Relaxed crystal structures

Zn5In2Te8 (I-4m2), relaxed in r2SCAN:
{"group": "I-4m2", "cell": {"a": 8.71, "c": 12.358}, "sites": [["Zn", "2a", 0, 0, 0], ["Zn", "8h", 0.2366, 0.7366, 0.25], ["In", "4f", 0, 0.5, 0.012], ["Te", "8i", 0.2232, 0, 0.6225], ["Te", "8i", 0.2431, 0, 0.1305]]}
